Relaxed structures from a DFT study of interstitial H near the interface of amorphous Al2O3 on amorphous InGaZnO4

They can include metastable forms and reference structures, such as a clean host or a free molecule. Learned potentials proposed many of the starting structures, and made any amorphous part.

A periodic cell (Al52Ga20HIn20O158Zn20, charge -1), relaxed in r2SCAN:
271
Lattice="11 0 0 0 11 0 0 0 25.6374" pbc="T T T"
O 7.585 9.502 0.196
O 0.294 9.936 0.219
Ga 8.298 3.791 0.318
In 2.567 3.967 0.5
O 5.695 7.196 0.631
Zn 7.017 0.282 0.738
Zn 3.57 0.561 0.708
In 9.421 9.112 1.043
Ga 5.687 5.312 1.073
O 8.96 5.373 1.081
In 3.572 7.536 1.091
O 1.391 7.744 1.129
O 5.843 3.249 1.162
In 10.95 6.168 1.195
O 3.833 5.407 1.298
O 3.081 2.225 1.649
O 9.092 2.7 1.593
O 3.337 9.83 1.598
O 0.401 0.986 1.73
Zn 10.996 2.913 1.658
Zn 1.459 9.666 1.852
O 0.945 4.496 2.17
O 5.807 0.321 2.342
O 8.757 10.668 2.385
O 9.638 7.581 2.525
Ga 5.774 2.153 2.574
O 6.381 5.568 2.845
Zn 8.432 5.861 2.955
Ga 10.335 0.329 3.067
O 4.265 7.715 3.094
Ga 2.82 2.058 3.449
Zn 8.847 2.922 3.502
O 0.372 9.761 3.488
In 4.241 9.901 3.512
O 1.025 6.745 3.689
O 7.152 2.138 3.803
O 4.571 2.723 3.887
Zn 4.965 4.735 3.97
Ga 1.315 4.904 3.981
Ga 10.711 8.012 3.983
In 7.34 10.958 4.102
O 2.881 0.393 4.17
O 9.382 4.597 4.23
O 1.59 3.039 4.344
Zn 2.842 7.151 4.293
In 6.008 7.34 4.29
O 10.087 1.513 4.446
O 6.01 9.404 4.444
O 3.185 5.222 4.576
O 7.925 6.913 4.948
O 2.929 8.866 5.144
Zn 1.565 10.222 5.051
O 8.759 10.089 5.398
Ga 5.694 2.477 5.495
O 6.162 4.279 5.515
Zn 0.119 3.008 5.661
O 10.646 8.175 5.786
O 6.505 0.907 5.892
O 0.842 4.965 5.914
In 8.29 5.014 5.944
O 5.039 6.864 6.133
In 9.755 0.585 6.415
In 2.786 4.147 6.439
In 8.612 8.275 6.532
O 4.129 2.417 6.603
Zn 0.254 6.581 6.772
O 0.806 10.796 6.754
O 9.715 2.687 7.006
In 3.844 8.32 6.962
Zn 2.726 0.982 7.078
O 1.495 2.584 7.177
O 4.112 10.439 7.332
Zn 5.66 5.442 7.353
O 9.357 6.367 7.376
In 6.298 10.869 7.645
O 1.714 7.708 7.66
O 7.405 4.477 7.777
O 7.022 8.88 7.791
Ga 0.796 9.332 7.916
O 8.39 0.482 8.053
O 4.016 4.577 8.111
In 8.067 2.607 8.464
O 6.059 1.894 8.641
Ga 4.4 2.741 8.558
O 10.117 9.103 8.72
In 0.228 3.102 8.772
Zn 8.467 5.622 9.004
O 3.281 1.235 9.115
O 4.172 8.358 9.075
Ga 3.833 10.263 9.239
O 5.981 6.162 9.269
O 1.927 9.824 9.376
O 9.418 3.912 9.601
Zn 2.244 7.646 9.63
O 10.846 1.245 9.704
In 6.312 8.212 9.659
O 5.623 10.436 9.903
In 9.29 10.892 9.853
O 1.682 3.903 10.04
Zn 1.579 0.601 10.072
Ga 4.689 5.301 10.244
Ga 10.005 7.962 10.242
O 8.335 7.124 10.294
O 4.572 3.425 10.399
O 0.507 6.976 10.492
Zn 6.117 1.33 10.564
O 8.079 1.537 10.584
O 3.205 6.388 10.763
Ga 2.91 3.013 11.175
O 9.8 9.471 11.431
In 9.212 2.975 11.554
In 1.234 5.32 11.627
O 2.256 1.378 11.693
O 3.387 9.308 11.842
O 5.442 5.892 11.993
Zn 7.493 6.263 11.951
Ga 4.237 7.47 11.979
O 5.903 8.46 12.013
O 5.246 1.206 12.265
O 10.974 3.6 12.291
Zn 5.047 10.307 12.256
H 10.044 0.173 12.431
O 8.152 4.541 12.432
O 2.833 4.184 12.579
O 10.245 1.035 12.827
Ga 1.14 1.267 13.097
Ga 9.797 8.816 13.175
O 8.299 7.688 13.286
Ga 2.327 9.072 13.347
Zn 4.405 4.84 13.391
O 3.282 7.308 13.527
O 0.576 8.246 13.487
Ga 5.975 1.973 13.719
O 0.576 5.576 13.67
O 7.834 2.124 13.819
Ga 6.687 8.431 13.789
O 1.589 10.72 13.947
O 5.912 3.788 14.026
Al 0.059 3.957 14.06
Al 7.783 4.015 14.072
O 6.302 10.188 14.097
O 0.973 2.477 14.396
O 9.525 9.935 14.617
Al 0.676 6.94 14.691
In 9.31 1.063 14.912
O 9.464 3.76 14.88
O 7.493 5.531 15.068
O 3.144 9.188 15.14
Al 3.683 7.467 15.337
O 5.754 7.577 15.252
O 5.353 1.424 15.421
O 4.155 5.654 15.355
O 10.228 7.22 15.643
Al 1.991 10.399 15.696
Al 6.212 10.898 15.701
Al 5.852 5.656 15.838
O 2.009 6.738 15.776
O 3.094 3.366 15.862
Al 1.434 2.504 16.137
O 0.692 4.242 16.147
Al 2.497 5.021 16.111
Al 8.657 6.473 16.067
Al 9.851 8.964 16.09
O 7.849 0.265 16.294
O 2.264 0.974 16.342
Al 4.622 2.73 16.445
O 8.206 8.23 16.379
O 0.489 9.652 16.405
O 10.556 1.852 16.531
Al 9.859 3.573 16.701
O 5.764 4.075 16.804
O 5.546 9.725 16.819
Al 6.529 8.193 16.95
O 8.953 5.128 17.216
O 8.095 2.783 17.262
O 3.989 7.633 17.321
O 6.679 6.364 17.383
Al 7.304 4.303 17.639
O 2.747 10.136 17.72
Al 7.903 1.138 17.83
O 2.559 5.188 17.885
Al 4.209 9.281 17.871
O 4.304 1.913 17.963
O 1.56 2.565 18.096
Al 1.002 9.569 18.119
Al 2.647 1.031 18.182
Al 2.754 6.857 18.356
O 10.334 3.499 18.531
O 1.39 7.928 18.576
O 10.204 9.085 18.59
O 6.486 0.513 18.675
Al 10.897 1.778 18.672
Al 1.171 4.298 18.651
O 6.764 8.482 18.729
O 9.334 0.805 18.799
O 0.887 0.2 18.851
O 0.131 5.737 18.893
Al 9.474 5.034 19.237
Al 7.221 6.771 19.163
O 7.49 4.72 19.35
Al 10.709 7.423 19.291
O 8.957 6.82 19.351
Al 5.12 1.487 19.507
O 4.567 9.324 19.651
Al 9.489 10.288 19.689
Al 6.391 9.945 19.817
O 3.341 0.859 19.923
O 3.47 6.736 19.974
O 5.957 6.369 20.349
O 1.88 4.246 20.361
O 0.457 1.914 20.472
O 6.002 2.782 20.466
O 8.001 10.165 20.536
Al 0.991 0.2 20.743
Al 6.163 4.605 20.795
Al 4.862 7.745 20.767
O 2.06 9.743 20.848
O 5.574 0.329 20.904
O 9.79 4.698 20.964
O 0.119 7.464 21.017
Al 3.761 10.43 20.986
Al 2.961 5.468 21.078
O 10.457 10.376 21.11
Al 1.307 3.003 21.498
O 6.226 8.753 21.469
O 4.389 4.555 21.63
Al 6.609 1.642 21.841
Al 0.075 5.777 21.841
Al 1.668 8.173 21.789
O 3.631 8.288 22.01
O 1.851 6.291 22.177
Al 7.596 9.61 22.166
O 8.271 2.339 22.26
O 7.194 4.858 22.301
Al 8.872 4.197 22.404
O 2.706 2.457 22.502
O 1.025 0.467 22.552
O 0.47 3.999 22.657
O 3.877 10.934 22.784
Al 4.154 3.369 22.926
Al 10.619 10.251 22.899
O 6.989 0.099 23.021
O 9.073 9.084 23.007
O 5.618 2.397 23.133
O 9.79 5.947 23.099
Al 2.489 0.867 23.33
O 0.776 8.861 23.279
O 5.027 6.447 23.541
Al 4.155 7.92 23.64
Al 6.58 5.772 23.704
Al 9.285 7.468 23.779
Al 5.358 10.839 23.776
Al 8.72 1.745 23.889
O 10.011 0.552 24.188
O 9.321 3.559 24.198
O 7.578 7.179 24.184
O 5.37 9.127 24.25
Al 0.103 3.967 24.348
O 4.063 3.49 24.685
O 2.837 8.054 24.763
O 2.167 0.567 24.988
Al 5.718 2.649 25.031
Al 1.054 8.405 25.021
O 6.697 4.623 25.083
O 5.205 0.828 25.245
O 7.512 1.968 25.185
O 0.991 5.189 25.218
O 10.276 7.68 25.23
Al 6.57 8.239 25.208
O 0.593 2.604 25.344
Al 0.459 0.77 25.514

A periodic cell (Al52Ga20HIn20O158Zn20, charge -1), relaxed in r2SCAN:
271
Lattice="11 0 0 0 11 0 0 0 25.6374" pbc="T T T"
O 7.59 9.491 0.212
O 0.299 9.925 0.228
Ga 8.298 3.753 0.306
In 2.571 3.958 0.499
O 5.699 7.19 0.625
Zn 6.984 0.262 0.731
Zn 3.566 0.547 0.698
O 8.978 5.343 1.034
Ga 5.694 5.307 1.069
In 3.585 7.532 1.093
O 1.402 7.728 1.131
In 9.425 9.101 1.059
O 5.851 3.236 1.17
In 10.961 6.153 1.18
O 3.841 5.399 1.312
O 3.097 2.217 1.645
O 9.069 2.684 1.621
O 3.334 9.819 1.597
O 0.393 0.979 1.736
Zn 10.974 2.906 1.654
Zn 1.456 9.644 1.861
O 0.942 4.481 2.172
O 5.801 0.298 2.352
O 8.759 10.625 2.447
O 9.639 7.547 2.528
Ga 5.763 2.129 2.573
O 6.401 5.586 2.837
Zn 8.431 5.827 2.886
Ga 10.341 0.317 3.08
O 4.306 7.729 3.1
Ga 2.83 2.045 3.441
Zn 8.832 2.897 3.532
O 0.366 9.738 3.498
In 4.248 9.911 3.503
O 1.044 6.74 3.695
O 7.127 2.102 3.829
O 4.578 2.709 3.897
Zn 4.976 4.744 3.952
Ga 1.327 4.898 3.974
Ga 10.707 7.981 3.994
O 2.874 0.384 4.165
O 9.345 4.605 4.201
In 7.368 10.958 4.171
O 1.615 3.028 4.348
Zn 2.867 7.146 4.287
In 6.04 7.385 4.307
O 10.075 1.485 4.474
O 5.982 9.466 4.54
O 3.195 5.216 4.566
O 7.941 6.987 5.001
Zn 1.564 10.212 5.048
O 2.933 8.864 5.134
Ga 5.732 2.485 5.494
O 6.168 4.294 5.484
O 8.734 10.074 5.512
Zn 0.145 2.961 5.652
O 10.66 8.143 5.8
O 0.842 4.928 5.895
In 8.273 5.083 5.904
O 6.721 1.051 6.072
O 5.056 6.878 6.129
In 2.79 4.096 6.409
In 9.767 0.551 6.481
O 4.171 2.373 6.611
In 8.665 8.257 6.638
Zn 0.28 6.539 6.771
O 0.819 10.771 6.765
In 3.864 8.336 6.942
O 9.758 2.651 7.006
Zn 2.74 0.964 7.095
O 1.499 2.546 7.189
O 4.145 10.446 7.329
Zn 5.621 5.462 7.367
O 9.4 6.31 7.424
O 1.748 7.684 7.637
O 7.383 4.518 7.724
In 6.334 10.849 7.71
O 7.062 8.868 7.879
Ga 0.816 9.291 7.902
O 3.999 4.554 8.067
O 8.429 0.496 8.236
In 8.006 2.612 8.229
Ga 4.392 2.752 8.566
O 6.084 1.928 8.746
O 10.124 9.037 8.677
In 0.21 3.059 8.802
Zn 8.451 5.523 9.031
O 3.293 1.225 9.144
O 4.175 8.35 9.061
Ga 3.83 10.251 9.235
O 5.96 6.129 9.294
O 1.925 9.816 9.369
O 9.257 3.67 9.625
Zn 2.288 7.597 9.589
In 6.295 8.175 9.707
O 10.845 1.249 9.825
O 5.612 10.438 9.877
In 9.397 10.801 9.944
O 1.683 3.903 10.009
Zn 1.597 0.562 10.141
Ga 10.013 7.851 10.188
O 8.354 7.015 10.296
O 4.543 3.417 10.412
Ga 4.731 5.282 10.354
O 0.549 6.926 10.422
Zn 5.96 1.32 10.584
O 3.243 6.404 10.788
O 7.976 1.089 11.091
Ga 2.864 2.999 11.186
O 9.823 9.322 11.366
In 9.277 2.823 11.617
In 1.289 5.362 11.632
O 2.192 1.393 11.751
O 3.38 9.329 11.872
H 7.941 0.78 12.013
O 5.476 5.911 12.045
Zn 7.563 6.203 11.999
Ga 4.246 7.498 12.009
O 5.903 8.488 12
O 10.984 3.729 12.188
O 5.19 1.217 12.319
O 8.145 4.428 12.408
Zn 5.007 10.313 12.389
O 2.863 4.218 12.546
O 10.143 1.159 12.869
Ga 0.983 1.266 13.115
Ga 9.822 8.869 13.151
O 8.32 7.691 13.257
Zn 4.37 4.89 13.441
Ga 2.295 9.088 13.36
O 3.284 7.307 13.542
O 0.577 8.224 13.484
O 0.652 5.557 13.732
Ga 5.896 2.028 13.767
Ga 6.713 8.414 13.786
O 7.753 2.115 13.871
Al 0.03 3.954 13.944
O 1.534 10.732 13.958
O 5.885 3.836 14.061
Al 7.784 3.992 14.079
O 6.301 10.179 14.085
O 1.035 2.581 14.378
O 9.511 9.901 14.622
Al 0.679 6.941 14.723
In 9.33 1.041 14.855
O 9.495 3.784 14.859
O 7.505 5.53 15.05
O 3.134 9.207 15.13
O 5.758 7.577 15.234
O 5.321 1.414 15.446
O 4.155 5.669 15.378
Al 3.686 7.484 15.351
O 10.229 7.206 15.667
Al 1.973 10.415 15.694
Al 6.222 10.902 15.695
Al 5.862 5.63 15.827
O 2.015 6.756 15.81
O 3.095 3.381 15.886
Al 1.425 2.512 16.141
Al 2.508 5.035 16.147
Al 8.654 6.46 16.08
Al 9.844 8.952 16.102
O 7.86 0.252 16.274
O 2.264 0.982 16.342
O 0.719 4.246 16.384
O 8.198 8.218 16.376
O 0.487 9.643 16.407
O 10.565 1.85 16.489
Al 4.606 2.727 16.476
Al 9.87 3.556 16.701
O 5.766 4.061 16.811
O 5.55 9.727 16.807
Al 6.519 8.185 16.943
O 8.094 2.761 17.243
O 8.941 5.104 17.215
O 4.006 7.654 17.321
O 6.677 6.357 17.369
Al 7.308 4.272 17.645
O 2.747 10.139 17.723
Al 7.913 1.118 17.813
O 2.618 5.202 17.915
Al 4.22 9.301 17.874
O 4.297 1.905 17.986
O 1.556 2.529 18.131
Al 1.002 9.558 18.118
Al 2.641 1.022 18.194
Al 2.775 6.873 18.363
O 10.301 3.468 18.549
Al 1.149 4.304 18.535
O 1.395 7.922 18.585
O 10.197 9.066 18.576
O 6.492 0.504 18.673
Al 10.901 1.771 18.708
O 6.759 8.474 18.724
O 9.339 0.786 18.79
O 0.878 0.176 18.87
O 0.113 5.731 18.858
Al 9.473 5.016 19.235
Al 7.217 6.76 19.153
O 7.481 4.703 19.35
O 8.95 6.805 19.35
Al 10.706 7.406 19.282
Al 5.12 1.471 19.517
O 4.575 9.324 19.654
Al 9.497 10.272 19.683
Al 6.399 9.938 19.815
O 3.344 0.837 19.938
O 3.478 6.751 19.985
O 1.85 4.258 20.326
O 5.961 6.361 20.349
O 0.446 1.887 20.5
O 5.998 2.773 20.47
O 8.008 10.151 20.532
Al 0.989 0.176 20.755
Al 6.161 4.597 20.79
Al 4.872 7.739 20.773
O 5.589 0.319 20.913
O 2.058 9.721 20.853
O 9.788 4.693 20.965
Al 2.951 5.454 21.048
O 0.12 7.442 21.009
Al 3.758 10.404 20.998
O 10.455 10.349 21.114
Al 1.31 3.014 21.466
O 6.234 8.745 21.476
O 4.381 4.546 21.619
Al 6.61 1.637 21.835
Al 0.083 5.76 21.835
Al 1.67 8.152 21.783
O 3.644 8.301 22.015
O 1.862 6.282 22.171
Al 7.606 9.602 22.163
O 8.271 2.328 22.251
O 7.194 4.845 22.301
Al 8.871 4.181 22.399
O 2.698 2.45 22.49
O 1.026 0.427 22.566
O 0.48 3.991 22.652
O 3.88 10.933 22.791
Al 4.148 3.359 22.916
Al 10.621 10.225 22.901
O 7.008 0.095 23.03
O 9.074 9.068 23.015
O 5.615 2.385 23.134
O 9.806 5.931 23.109
Al 2.485 0.863 23.326
O 0.772 8.829 23.282
O 5.034 6.447 23.542
Al 4.163 7.921 23.641
Al 6.582 5.762 23.701
Al 9.295 7.451 23.783
Al 5.366 10.839 23.77
Al 8.712 1.717 23.876
O 10.008 0.532 24.193
O 9.322 3.537 24.189
O 7.588 7.162 24.192
Al 0.102 3.958 24.339
O 5.381 9.127 24.253
O 4.06 3.481 24.68
O 2.847 8.053 24.768
O 2.163 0.573 24.988
Al 5.718 2.65 25.027
Al 1.061 8.393 25.023
O 6.686 4.605 25.079
O 5.212 0.82 25.249
O 7.514 1.961 25.184
O 1.004 5.173 25.213
O 10.28 7.671 25.242
Al 6.58 8.231 25.204
O 0.577 2.597 25.352
Al 0.453 0.761 25.513

A periodic cell (Al52Ga20HIn20O158Zn20, charge +1), relaxed in r2SCAN:
271
Lattice="11 0 0 0 11 0 0 0 25.6374" pbc="T T T"
O 7.57 9.483 0.222
O 0.274 9.918 0.243
Ga 8.301 3.755 0.305
In 2.574 3.952 0.496
Zn 6.946 0.255 0.675
Zn 3.542 0.541 0.668
O 5.698 7.198 0.662
In 9.408 9.091 1.043
Ga 5.693 5.309 1.061
O 8.972 5.333 1.084
In 3.572 7.515 1.083
O 1.389 7.722 1.142
O 5.843 3.231 1.169
In 10.95 6.144 1.163
O 3.84 5.385 1.332
O 3.088 2.2 1.644
O 9.087 2.666 1.602
Zn 10.992 2.9 1.636
O 3.336 9.828 1.608
O 0.413 0.974 1.739
Zn 1.459 9.647 1.841
O 0.932 4.479 2.188
O 5.829 0.288 2.36
O 9.649 7.552 2.53
O 8.788 10.61 2.451
Ga 5.782 2.122 2.563
O 6.391 5.569 2.848
Zn 8.442 5.833 2.928
Ga 10.362 0.31 3.073
O 4.279 7.713 3.095
Ga 2.84 2.024 3.436
Zn 8.849 2.893 3.494
O 0.398 9.741 3.503
In 4.261 9.893 3.498
O 1.045 6.721 3.734
O 7.148 2.112 3.818
O 4.589 2.692 3.89
Zn 4.964 4.708 3.922
Ga 1.336 4.88 3.981
Ga 10.731 7.993 3.971
In 7.363 10.933 4.107
O 2.914 0.379 4.204
O 9.361 4.566 4.238
Zn 2.862 7.133 4.287
In 6.017 7.338 4.266
O 1.641 3.017 4.363
O 10.106 1.48 4.473
O 6.008 9.408 4.489
O 3.204 5.201 4.578
O 7.924 6.923 4.943
Zn 1.591 10.199 5.044
O 2.947 8.844 5.149
O 8.757 10.062 5.439
Ga 5.754 2.455 5.473
O 6.162 4.276 5.486
Zn 0.153 2.948 5.651
O 10.65 8.139 5.779
O 0.86 4.903 5.928
In 8.253 5.025 5.907
O 6.655 0.949 5.963
O 5.066 6.848 6.118
In 9.776 0.533 6.432
In 2.825 4.061 6.394
In 8.64 8.243 6.536
O 4.214 2.359 6.614
Zn 0.266 6.536 6.73
O 0.806 10.745 6.738
In 3.877 8.298 6.942
O 9.79 2.603 7.036
Zn 2.813 0.942 7.076
O 1.554 2.51 7.167
Zn 5.639 5.398 7.326
O 9.352 6.328 7.348
O 4.17 10.404 7.311
O 1.735 7.67 7.625
In 6.36 10.824 7.644
O 7.41 4.415 7.73
O 7.058 8.825 7.783
Ga 0.821 9.288 7.894
O 8.449 0.429 8.114
O 4.019 4.524 8.067
In 8.109 2.561 8.418
Ga 4.463 2.712 8.578
O 6.134 1.879 8.713
O 10.145 9.056 8.683
In 0.278 3.039 8.757
Zn 8.404 5.609 8.957
O 4.209 8.323 9.049
O 3.369 1.169 9.118
O 5.99 6.116 9.236
Ga 3.9 10.22 9.228
O 1.974 9.771 9.336
O 9.429 3.903 9.525
O 10.968 1.164 9.619
Zn 2.249 7.599 9.588
In 6.324 8.168 9.648
O 5.744 10.372 9.797
In 9.417 10.864 9.878
O 1.659 3.899 10.038
Zn 1.683 0.53 10.091
O 8.316 7.098 10.243
Ga 9.998 7.906 10.213
Ga 4.706 5.299 10.272
O 4.548 3.437 10.39
O 0.492 6.912 10.415
Zn 6.25 1.203 10.58
O 8.225 1.488 10.675
O 3.212 6.392 10.741
Ga 2.903 3.022 11.184
O 9.739 9.393 11.343
In 9.134 3.187 11.494
In 1.224 5.315 11.625
O 2.242 1.394 11.687
O 3.417 9.342 11.809
O 5.437 5.905 11.983
Zn 7.482 6.397 12.002
Ga 4.246 7.487 11.963
O 5.931 8.453 11.984
O 5.306 1.179 12.222
H 9.585 0.952 12.282
O 10.943 3.484 12.305
O 8.129 4.664 12.445
Zn 5.022 10.299 12.403
O 2.821 4.21 12.57
O 10.245 0.675 12.929
Ga 1.064 1.262 13.053
Ga 9.818 9.02 13.18
O 8.332 7.793 13.262
Ga 2.32 9.089 13.317
Zn 4.397 4.849 13.409
O 0.554 8.289 13.426
O 3.261 7.33 13.481
O 0.467 5.587 13.59
Ga 6.011 1.97 13.688
O 7.879 2.139 13.742
Ga 6.715 8.447 13.821
O 1.628 10.745 13.905
O 5.922 3.78 13.965
Al 0.036 3.952 14.095
Al 7.768 4.045 14.07
O 6.262 10.198 14.091
O 0.927 2.441 14.38
Al 0.627 6.959 14.622
O 9.488 9.912 14.744
In 9.3 1.035 14.939
O 9.422 3.79 14.884
O 7.465 5.567 15.049
O 3.17 9.21 15.096
O 5.746 7.596 15.24
O 4.148 5.672 15.318
Al 3.658 7.482 15.31
O 5.327 1.439 15.37
O 1.983 6.738 15.68
O 10.237 7.215 15.655
Al 2.01 10.418 15.654
Al 6.166 10.914 15.706
O 3.077 3.384 15.821
Al 5.833 5.692 15.847
O 0.672 4.252 16.044
Al 8.666 6.471 16.04
Al 1.423 2.509 16.11
Al 2.465 5.035 16.072
Al 9.871 8.937 16.213
O 7.79 0.311 16.282
O 2.264 0.987 16.32
Al 4.602 2.745 16.41
O 8.195 8.197 16.395
O 0.544 9.636 16.365
O 10.533 1.866 16.53
Al 9.809 3.575 16.701
O 5.752 4.083 16.758
O 5.537 9.721 16.818
Al 6.527 8.194 16.959
O 8.922 5.142 17.212
O 8.07 2.805 17.272
O 3.943 7.639 17.294
O 6.618 6.364 17.401
Al 7.268 4.326 17.639
O 2.765 10.162 17.711
Al 7.872 1.157 17.83
O 2.512 5.204 17.845
O 4.303 1.934 17.935
Al 4.204 9.276 17.87
O 1.547 2.579 18.063
Al 1.033 9.583 18.075
Al 2.65 1.05 18.155
Al 2.731 6.859 18.352
O 10.326 3.513 18.512
O 10.16 9.086 18.455
Al 10.882 1.78 18.642
O 1.374 7.947 18.575
O 6.464 0.52 18.674
Al 1.159 4.3 18.658
O 6.741 8.486 18.736
O 0.871 0.196 18.824
O 9.316 0.804 18.771
O 0.12 5.745 18.887
Al 9.456 5.047 19.224
Al 7.202 6.774 19.172
O 8.944 6.837 19.343
Al 10.696 7.43 19.267
O 7.468 4.739 19.351
Al 5.107 1.509 19.491
Al 9.474 10.274 19.634
O 4.551 9.33 19.652
Al 6.375 9.956 19.815
O 3.335 0.887 19.899
O 3.458 6.728 19.959
O 0.446 1.909 20.444
O 1.878 4.238 20.353
O 5.948 6.382 20.374
O 5.987 2.796 20.464
O 7.997 10.159 20.514
Al 0.973 0.191 20.712
Al 6.151 4.617 20.803
Al 4.844 7.755 20.763
O 2.069 9.754 20.848
O 5.561 0.345 20.902
O 9.773 4.708 20.95
O 0.106 7.479 20.996
Al 3.756 10.466 20.961
Al 2.948 5.468 21.077
O 10.455 10.331 21.057
Al 1.291 2.991 21.482
O 6.2 8.775 21.477
O 4.376 4.566 21.649
Al 6.598 1.654 21.828
Al 0.054 5.785 21.818
Al 1.663 8.171 21.775
O 3.609 8.239 22.018
Al 7.593 9.612 22.148
O 1.819 6.28 22.165
O 8.264 2.337 22.253
O 7.189 4.85 22.311
Al 8.873 4.189 22.396
O 0.987 0.466 22.526
O 2.686 2.449 22.504
O 0.436 3.973 22.641
O 3.859 10.926 22.771
Al 4.137 3.36 22.924
Al 10.605 10.232 22.861
O 6.993 0.101 23.019
O 9.065 9.076 22.995
O 5.605 2.389 23.135
O 9.788 5.939 23.098
Al 2.457 0.846 23.306
O 0.767 8.857 23.276
O 5.026 6.442 23.616
Al 4.143 7.911 23.645
Al 6.581 5.763 23.71
Al 5.347 10.832 23.747
Al 9.28 7.461 23.769
Al 8.701 1.716 23.873
O 9.998 0.529 24.187
O 9.313 3.54 24.208
O 7.58 7.169 24.198
Al 0.099 3.941 24.335
O 5.356 9.128 24.256
O 4.058 3.478 24.69
O 2.827 8.053 24.777
O 2.138 0.532 24.966
Al 5.711 2.644 25.023
Al 1.044 8.399 25.015
O 6.696 4.614 25.099
O 5.196 0.81 25.239
O 7.501 1.955 25.184
O 0.999 5.154 25.218
O 10.27 7.665 25.232
Al 6.555 8.226 25.202
O 0.586 2.582 25.347
Al 0.435 0.749 25.501
